Relaxed structures from a DFT study of Zn on Ge's site at the 90° Shockley partial in Ge (Fd-3m)

They can include metastable forms and reference structures, such as a clean host or a free molecule. Learned potentials proposed many of the starting structures, and made any amorphous part.

The defect in the dipole's cell (Ge575Zn), relaxed in r2SCAN:
576
Lattice="19.6782 -19.7375 0.0104 21.9969 19.7375 -0.0297 0 0 16.0607" pbc="T T T"
Ge 20.499 -16.851 0.014
Ge 22.785 -16.019 0.014
Ge 15.713 -13.582 0.026
Ge 22.688 -13.557 0.009
Ge 18.031 -12.748 0.013
Ge 24.97 -12.693 0.006
Ge 11 -10.296 0.006
Ge 18.012 -10.275 0.01
Ge 24.944 -10.248 0.003
Ge 20.334 -9.454 0.005
Ge 20.37 -6.987 0.007
Ge 27.269 -6.988 -0.005
Ge 15.727 -6.161 0.002
Ge 22.694 -6.163 0.002
Ge 29.578 -6.185 0.016
Ge 8.617 -6.144 0.009
Ge 15.833 -3.69 0.003
Ge 22.804 -3.699 0.004
Ge 29.616 -3.739 0.027
Ge 3.834 -2.877 0.02
Ge 18.204 -2.879 0.001
Ge 25.134 -2.875 -0.005
Ge 18.524 -0.425 0.009
Ge 1.128 0.415 0.029
Ge 20.857 0.416 -0.011
Ge 7.675 2.92 -0.004
Ge 21.157 2.871 0.001
Ge 14.362 3.019 0.016
Ge 23.503 3.699 -0.001
Ge 16.664 3.764 0.003
Ge 30.67 6.074 0.018
Ge 16.727 6.203 0.007
Ge 23.619 6.164 -0.001
Ge 33.016 6.946 0.024
Ge 19.033 7.004 -0.001
Ge 25.962 6.969 0.002
Ge 25.992 9.441 -0.002
Ge 12.16 9.462 -0.013
Ge 19.055 9.456 0.002
Ge 14.463 10.256 0.023
Ge 21.36 10.278 -0.006
Ge 28.325 10.256 0.01
Ge 21.322 12.739 -0.009
Ge 28.296 12.736 -0.005
Ge 16.726 13.511 -0.015
Ge 23.628 13.562 -0.011
Ge 23.526 16.026 -0.013
Ge 18.903 16.827 -0.017
Ge 3.493 -0.411 0.081
Ge 7.951 0.45 0.072
Ge 35.496 2.825 0.082
Ge 30.617 3.562 0.085
Ge 14.436 12.691 0.056
Ge 31.924 -2.961 0.154
Ge 13.928 0.641 0.274
Ge 32.493 -0.619 0.707
Ge 11.605 0.649 1.305
Ge 34.826 -0.601 1.729
Ge 11.044 3.002 1.842
Ge 12.198 -6.087 1.943
Ge 12.234 -3.582 1.876
Ge 24.342 0.407 1.937
Ge 8.717 7.07 1.939
Ge 17.021 -16.846 2.017
Ge 19.325 -16.024 2.022
Ge 19.22 -13.561 2.016
Ge 26.122 -13.523 1.998
Ge 14.45 -12.801 2.016
Ge 21.525 -12.737 2.013
Ge 14.505 -10.308 2.009
Ge 21.494 -10.275 2.01
Ge 28.377 -10.244 1.982
Ge 16.832 -9.461 2.017
Ge 30.693 -9.488 2.003
Ge 9.845 -9.44 2.025
Ge 23.798 -9.442 2.011
Ge 30.686 -7.068 2.008
Ge 16.875 -6.981 2.021
Ge 23.829 -6.988 2.01
Ge 9.844 -6.931 2.012
Ge 19.216 -6.168 2.016
Ge 26.138 -6.171 2.002
Ge 5.037 -3.689 2.034
Ge 19.328 -3.698 2.021
Ge 26.231 -3.718 2.005
Ge 35.226 -2.998 2.009
Ge 21.675 -2.873 2.009
Ge 28.539 -2.916 2.04
Ge 7.359 -2.826 2.042
Ge 14.676 -2.818 1.988
Ge 28.8 -0.462 1.96
Ge 21.972 -0.416 1.99
Ge 17.492 0.421 2.039
Ge 39.363 0.421 1.984
Ge 4.265 2.89 2.014
Ge 17.723 2.881 2.015
Ge 24.665 2.863 1.994
Zn 34.131 3.501 1.985
Ge 27.058 3.64 1.989
Ge 20.043 3.702 2.01
Ge 6.512 3.77 1.98
Ge 13.275 3.897 1.997
Ge 34.145 5.968 1.989
Ge 27.141 6.124 1.998
Ge 20.154 6.163 2.008
Ge 13.302 6.304 2.011
Ge 29.505 6.912 2.037
Ge 15.613 7.034 2.015
Ge 22.474 6.99 2.005
Ge 29.515 9.419 2.015
Ge 15.615 9.464 2.026
Ge 22.509 9.455 2.005
Ge 17.911 10.279 2.009
Ge 24.831 10.276 2.003
Ge 17.869 12.727 2.007
Ge 24.802 12.746 2.001
Ge 20.161 13.551 2.001
Ge 27.123 13.578 2.003
Ge 20.054 16.004 1.992
Ge 22.336 16.848 1.992
Ge 22.01 19.313 1.999
Ge 32.976 -6.27 2.099
Ge 15.178 -0.385 2.086
Ge 4.67 0.436 2.087
Ge 31.776 2.748 2.122
Ge 32.959 -3.844 2.158
Ge 7.083 -0.355 2.196
Ge 31.063 0.383 2.409
Ge 11.742 -0.357 3.607
Ge 35.788 0.394 3.841
Ge 11.13 -2.767 3.91
Ge 38.174 -0.442 3.937
Ge 27.662 0.384 3.938
Ge 35.455 2.858 3.905
Ge 9.891 3.855 3.864
Ge 9.873 6.28 3.924
Ge 20.507 -16.848 4.028
Ge 22.79 -16.012 4.03
Ge 15.707 -13.598 4.002
Ge 22.683 -13.557 4.021
Ge 18.026 -12.759 4.019
Ge 24.974 -12.728 4.016
Ge 11 -10.306 4.036
Ge 18.013 -10.287 4.017
Ge 24.935 -10.281 4.014
Ge 20.333 -9.463 4.017
Ge 27.231 -9.464 3.998
Ge 13.329 -9.436 4.003
Ge 20.372 -6.997 4.017
Ge 27.233 -7.034 4.008
Ge 13.35 -6.931 3.986
Ge 29.545 -6.302 4.013
Ge 22.691 -6.167 4.016
Ge 8.686 -6.057 4.031
Ge 15.709 -6.133 4.025
Ge 29.572 -3.895 4.025
Ge 36.334 -3.766 4.039
Ge 22.801 -3.706 4.013
Ge 15.789 -3.65 4.035
Ge 8.671 -3.535 4.024
Ge 3.806 -2.887 4.032
Ge 18.181 -2.864 4.029
Ge 25.121 -2.883 4.008
Ge 3.474 -0.421 4.036
Ge 25.352 -0.424 3.986
Ge 1.147 0.423 4.01
Ge 20.875 0.414 4.034
Ge 28.162 2.818 4.046
Ge 14.297 2.909 3.982
Ge 21.17 2.872 4.015
Ge 7.623 3.019 4.014
Ge 16.609 3.71 4.018
Ge 23.517 3.695 4.002
Ge 37.782 3.66 4.003
Ge 16.704 6.166 4.021
Ge 23.631 6.166 4.008
Ge 33.016 6.93 3.972
Ge 19.015 6.981 4.013
Ge 25.977 6.975 4.001
Ge 12.163 7.073 4.015
Ge 19.044 9.436 4.012
Ge 12.154 9.493 4.021
Ge 26.011 9.457 4.005
Ge 14.47 10.247 4.041
Ge 21.349 10.267 4.013
Ge 28.35 10.29 4.012
Ge 21.313 12.728 4.01
Ge 28.343 12.789 4.006
Ge 16.725 13.527 4.025
Ge 23.617 13.552 4.006
Ge 23.506 16.013 3.999
Ge 18.908 16.845 3.998
Ge 18.503 -0.409 4.088
Ge 14.035 0.445 4.065
Ge 30.599 3.552 4.108
Ge 30.663 6.067 4.076
Ge 14.451 12.672 4.073
Ge 31.803 -2.995 4.179
Ge 8.049 0.63 4.298
Ge 31.237 -0.64 4.703
Ge 10.36 0.639 5.34
Ge 28.92 -0.64 5.748
Ge 34.898 -0.448 5.939
Ge 39.354 0.412 5.938
Ge 10.926 2.981 5.871
Ge 17.024 -16.856 6.024
Ge 19.327 -16.031 6.041
Ge 19.213 -13.567 6.028
Ge 26.12 -13.508 6.038
Ge 14.54 -12.756 6.015
Ge 21.519 -12.745 6.03
Ge 14.518 -10.274 6.009
Ge 21.486 -10.283 6.028
Ge 28.384 -10.255 6.001
Ge 16.85 -9.454 6.022
Ge 23.791 -9.458 6.021
Ge 30.686 -9.459 6.037
Ge 9.839 -9.437 6.037
Ge 16.886 -6.981 6.021
Ge 23.814 -7.007 6.024
Ge 30.68 -7.037 6.044
Ge 9.842 -6.935 6.038
Ge 19.226 -6.17 6.023
Ge 26.119 -6.203 6.017
Ge 12.191 -6.094 6.008
Ge 26.183 -3.765 6.02
Ge 5.02 -3.709 6.029
Ge 19.341 -3.705 6.025
Ge 12.221 -3.59 5.985
Ge 28.485 -3.018 6.007
Ge 21.686 -2.875 6.023
Ge 35.172 -2.917 6.027
Ge 7.322 -2.82 6.02
Ge 21.987 -0.42 6.036
Ge 24.319 0.421 6.015
Ge 4.269 2.903 6.027
Ge 17.709 2.874 6.029
Ge 24.633 2.876 6.026
Ge 34.347 3.644 5.997
Ge 13.235 3.743 5.998
Ge 20.04 3.694 6.019
Ge 27.001 3.683 6.022
Ge 6.523 3.793 6.043
Ge 34.216 6.126 5.995
Ge 13.27 6.19 6.008
Ge 20.151 6.16 6.021
Ge 27.119 6.154 6.023
Ge 8.732 7.049 5.958
Ge 15.578 6.989 6.029
Ge 22.475 6.98 6.016
Ge 29.477 6.954 6.042
Ge 15.598 9.432 6.045
Ge 22.508 9.446 6.018
Ge 29.504 9.445 6.03
Ge 17.902 10.246 6.021
Ge 24.831 10.263 6.014
Ge 17.874 12.692 6.016
Ge 24.797 12.733 6.011
Ge 20.157 13.553 6.016
Ge 27.115 13.56 6.012
Ge 20.059 16.014 6.009
Ge 22.344 16.851 6.009
Ge 22.037 19.321 5.984
Ge 32.981 -6.263 6.087
Ge 32.953 -3.839 6.139
Ge 14.632 -2.817 6.067
Ge 6.803 -0.382 6.128
Ge 4.501 0.433 6.068
Ge 17.32 0.427 6.096
Ge 31.999 2.816 6.113
Ge 14.896 -0.348 6.203
Ge 32.618 0.397 6.42
Ge 10.229 -0.389 7.62
Ge 10.855 -2.803 7.917
Ge 27.953 0.347 7.851
Ge 36.036 0.386 7.919
Ge 9.894 3.843 7.911
Ge 20.509 -16.851 8.047
Ge 22.792 -16.017 8.046
Ge 15.722 -13.57 8.034
Ge 22.689 -13.556 8.038
Ge 18.042 -12.744 8.04
Ge 24.971 -12.692 8.037
Ge 11.004 -10.303 8.044
Ge 18.013 -10.272 8.037
Ge 24.945 -10.247 8.033
Ge 13.341 -9.462 8.021
Ge 20.335 -9.453 8.036
Ge 27.248 -9.43 8.009
Ge 13.374 -6.972 8
Ge 20.371 -6.987 8.037
Ge 27.269 -6.988 8.025
Ge 15.727 -6.163 8.031
Ge 22.695 -6.163 8.033
Ge 29.578 -6.187 8.046
Ge 8.616 -6.14 8.041
Ge 36.322 -3.793 8.009
Ge 8.53 -3.664 8.03
Ge 15.832 -3.691 8.034
Ge 22.806 -3.698 8.035
Ge 18.203 -2.881 8.032
Ge 25.138 -2.875 8.025
Ge 18.523 -0.426 8.041
Ge 25.527 -0.428 7.958
Ge 38.34 -0.429 7.981
Ge 20.856 0.416 8.021
Ge 28.216 2.817 7.984
Ge 35.509 2.825 8.03
Ge 7.676 2.921 8.025
Ge 21.154 2.871 8.034
Ge 14.36 3.02 8.046
Ge 23.499 3.699 8.032
Ge 37.823 3.697 8.018
Ge 16.662 3.764 8.033
Ge 30.654 6.085 8.041
Ge 16.726 6.203 8.037
Ge 23.618 6.163 8.031
Ge 9.865 6.266 7.967
Ge 33.004 6.927 8.008
Ge 12.166 7.039 8.01
Ge 19.033 7.004 8.029
Ge 25.96 6.972 8.031
Ge 25.99 9.443 8.029
Ge 12.161 9.461 8.017
Ge 19.055 9.455 8.032
Ge 21.359 10.279 8.025
Ge 28.324 10.257 8.039
Ge 21.322 12.739 8.023
Ge 28.296 12.737 8.026
Ge 16.727 13.507 8.015
Ge 23.628 13.563 8.02
Ge 23.526 16.026 8.018
Ge 18.897 16.837 8.013
Ge 29.613 -3.74 8.055
Ge 3.835 -2.877 8.052
Ge 3.495 -0.411 8.113
Ge 1.132 0.415 8.061
Ge 7.952 0.451 8.101
Ge 30.634 3.579 8.058
Ge 14.463 10.257 8.053
Ge 14.435 12.691 8.085
Ge 31.923 -2.975 8.181
Ge 13.927 0.642 8.305
Ge 32.49 -0.631 8.705
Ge 11.605 0.65 9.335
Ge 34.801 -0.627 9.755
Ge 12.233 -3.581 9.906
Ge 11.044 3.002 9.873
Ge 17.039 -16.849 10.049
Ge 19.225 -13.557 10.046
Ge 26.123 -13.522 10.029
Ge 14.499 -12.805 10.047
Ge 21.53 -12.734 10.044
Ge 14.495 -10.305 10.039
Ge 21.497 -10.272 10.041
Ge 28.378 -10.244 10.013
Ge 16.833 -9.469 10.048
Ge 30.693 -9.49 10.033
Ge 23.801 -9.438 10.042
Ge 30.685 -7.069 10.039
Ge 23.833 -6.984 10.041
Ge 9.844 -6.93 10.043
Ge 19.215 -6.172 10.046
Ge 26.143 -6.166 10.033
Ge 12.197 -6.087 9.973
Ge 26.239 -3.71 10.036
Ge 35.224 -3.017 10.039
Ge 21.675 -2.875 10.039
Ge 14.676 -2.818 10.018
Ge 21.971 -0.418 10.021
Ge 28.815 -0.444 9.991
Ge 24.344 0.406 9.967
Ge 39.366 0.421 10.015
Ge 4.273 2.891 10.044
Ge 17.719 2.88 10.046
Ge 24.665 2.862 10.025
Ge 34.178 3.526 10.029
Ge 27.061 3.643 10.02
Ge 20.039 3.702 10.04
Ge 6.518 3.771 10.01
Ge 13.274 3.897 10.027
Ge 34.152 6.05 10.022
Ge 27.137 6.127 10.028
Ge 20.152 6.163 10.038
Ge 13.301 6.304 10.042
Ge 15.612 7.034 10.045
Ge 22.472 6.991 10.036
Ge 8.718 7.07 9.969
Ge 29.512 9.422 10.045
Ge 22.508 9.455 10.036
Ge 17.911 10.278 10.039
Ge 24.829 10.277 10.034
Ge 17.87 12.725 10.037
Ge 24.802 12.746 10.031
Ge 20.159 13.556 10.031
Ge 27.122 13.578 10.033
Ge 20.051 16.011 10.021
Ge 22.335 16.848 10.022
Ge 22.015 19.313 10.03
Ge 19.339 -16.018 10.052
Ge 9.843 -9.442 10.055
Ge 16.871 -6.987 10.051
Ge 32.974 -6.275 10.13
Ge 5.038 -3.689 10.065
Ge 19.327 -3.702 10.051
Ge 28.552 -2.906 10.072
Ge 7.358 -2.822 10.073
Ge 15.177 -0.386 10.116
Ge 4.673 0.437 10.117
Ge 17.49 0.421 10.07
Ge 31.714 2.771 10.146
Ge 29.5 6.916 10.068
Ge 15.615 9.464 10.056
Ge 32.954 -3.849 10.191
Ge 7.085 -0.352 10.226
Ge 31.11 0.357 10.45
Ge 11.742 -0.357 11.637
Ge 11.13 -2.765 11.94
Ge 35.756 0.359 11.861
Ge 9.892 3.855 11.895
Ge 24.976 -12.726 12.047
Ge 24.937 -10.28 12.045
Ge 20.335 -9.462 12.048
Ge 27.232 -9.462 12.028
Ge 13.331 -9.437 12.041
Ge 20.373 -6.997 12.048
Ge 27.235 -7.032 12.039
Ge 13.348 -6.931 12.016
Ge 29.547 -6.3 12.043
Ge 22.693 -6.166 12.046
Ge 22.803 -3.705 12.044
Ge 25.125 -2.882 12.039
Ge 25.357 -0.423 12.015
Ge 38.172 -0.431 11.968
Ge 1.152 0.424 12.04
Ge 27.671 0.385 11.971
Ge 35.473 2.833 12.014
Ge 14.296 2.909 12.012
Ge 21.167 2.872 12.043
Ge 7.625 3.02 12.046
Ge 16.607 3.71 12.048
Ge 23.514 3.696 12.03
Ge 37.806 3.676 12.021
Ge 23.63 6.166 12.037
Ge 9.873 6.28 11.954
Ge 19.014 6.981 12.044
Ge 25.975 6.977 12.034
Ge 12.163 7.073 12.046
Ge 19.044 9.436 12.043
Ge 26.009 9.458 12.035
Ge 21.348 10.267 12.043
Ge 28.348 10.29 12.045
Ge 21.313 12.728 12.038
Ge 28.343 12.789 12.035
Ge 23.617 13.552 12.036
Ge 23.506 16.013 12.029
Ge 18.902 16.85 12.028
Ge 20.519 -16.847 12.056
Ge 22.799 -16.01 12.058
Ge 15.716 -13.588 12.055
Ge 22.685 -13.556 12.053
Ge 18.038 -12.757 12.053
Ge 11.003 -10.31 12.06
Ge 18.013 -10.286 12.052
Ge 8.685 -6.052 12.059
Ge 15.709 -6.135 12.056
Ge 29.574 -3.892 12.058
Ge 36.334 -3.771 12.073
Ge 15.787 -3.651 12.065
Ge 8.671 -3.532 12.052
Ge 3.806 -2.887 12.061
Ge 18.18 -2.865 12.059
Ge 3.477 -0.421 12.065
Ge 18.502 -0.41 12.117
Ge 14.035 0.446 12.095
Ge 20.873 0.414 12.063
Ge 28.174 2.818 12.068
Ge 30.648 6.077 12.114
Ge 16.703 6.166 12.051
Ge 33.005 6.915 12.052
Ge 12.155 9.493 12.052
Ge 14.47 10.247 12.072
Ge 14.45 12.671 12.105
Ge 16.725 13.522 12.055
Ge 31.804 -2.994 12.215
Ge 30.624 3.571 12.195
Ge 8.05 0.631 12.329
Ge 31.249 -0.638 12.761
Ge 10.36 0.639 13.371
Ge 28.921 -0.637 13.786
Ge 10.926 2.981 13.903
Ge 14.519 -10.273 14.048
Ge 28.384 -10.255 14.031
Ge 26.12 -6.201 14.047
Ge 12.191 -6.093 14.039
Ge 12.221 -3.59 14.014
Ge 28.487 -3.016 14.04
Ge 7.322 -2.82 14.05
Ge 34.899 -0.454 13.987
Ge 24.319 0.422 14.043
Ge 39.354 0.41 13.975
Ge 24.634 2.876 14.048
Ge 13.235 3.743 14.029
Ge 20.04 3.695 14.049
Ge 27.003 3.683 14.048
Ge 13.27 6.19 14.038
Ge 8.732 7.049 13.988
Ge 22.475 6.98 14.046
Ge 22.508 9.446 14.047
Ge 24.831 10.263 14.045
Ge 17.873 12.692 14.048
Ge 24.797 12.733 14.041
Ge 20.156 13.552 14.043
Ge 27.115 13.56 14.042
Ge 20.06 16.013 14.037
Ge 22.345 16.851 14.037
Ge 22.037 19.32 14.009
Ge 17.027 -16.857 14.065
Ge 19.328 -16.031 14.057
Ge 19.213 -13.567 14.067
Ge 26.12 -13.508 14.069
Ge 14.541 -12.755 14.067
Ge 21.52 -12.744 14.062
Ge 21.487 -10.283 14.06
Ge 16.85 -9.454 14.057
Ge 23.791 -9.457 14.051
Ge 30.686 -9.459 14.068
Ge 9.838 -9.436 14.065
Ge 16.886 -6.981 14.053
Ge 23.815 -7.006 14.055
Ge 30.68 -7.037 14.075
Ge 9.842 -6.935 14.06
Ge 32.981 -6.262 14.119
Ge 19.226 -6.17 14.054
Ge 26.184 -3.763 14.051
Ge 5.02 -3.71 14.059
Ge 19.341 -3.705 14.054
Ge 21.686 -2.875 14.052
Ge 35.172 -2.921 14.057
Ge 14.632 -2.816 14.097
Ge 21.987 -0.42 14.063
Ge 4.502 0.433 14.098
Ge 17.32 0.427 14.126
Ge 4.269 2.903 14.059
Ge 17.708 2.874 14.058
Ge 34.357 3.646 14.085
Ge 6.522 3.793 14.074
Ge 34.218 6.127 14.064
Ge 20.151 6.16 14.051
Ge 27.12 6.154 14.052
Ge 15.578 6.989 14.06
Ge 29.477 6.954 14.095
Ge 15.598 9.432 14.076
Ge 29.504 9.445 14.06
Ge 17.902 10.246 14.051
Ge 32.952 -3.839 14.177
Ge 6.804 -0.382 14.159
Ge 14.896 -0.348 14.233
Ge 32.005 2.822 14.197
Ge 32.626 0.401 14.481
Ge 10.229 -0.39 15.651
Ge 10.855 -2.804 15.947
Ge 27.943 0.35 15.887
Ge 36.061 0.406 15.935
Ge 9.893 3.842 15.943
Ge 27.248 -9.43 16.039
Ge 13.376 -6.971 16.03
Ge 36.322 -3.79 16.044
Ge 25.523 -0.429 15.987
Ge 38.34 -0.446 16.012
Ge 28.21 2.82 16.007
Ge 37.798 3.677 16.032
Ge 9.865 6.266 15.997
Ge 12.166 7.038 16.041
Ge 13.339 -9.46 16.058
Ge 8.53 -3.667 16.059
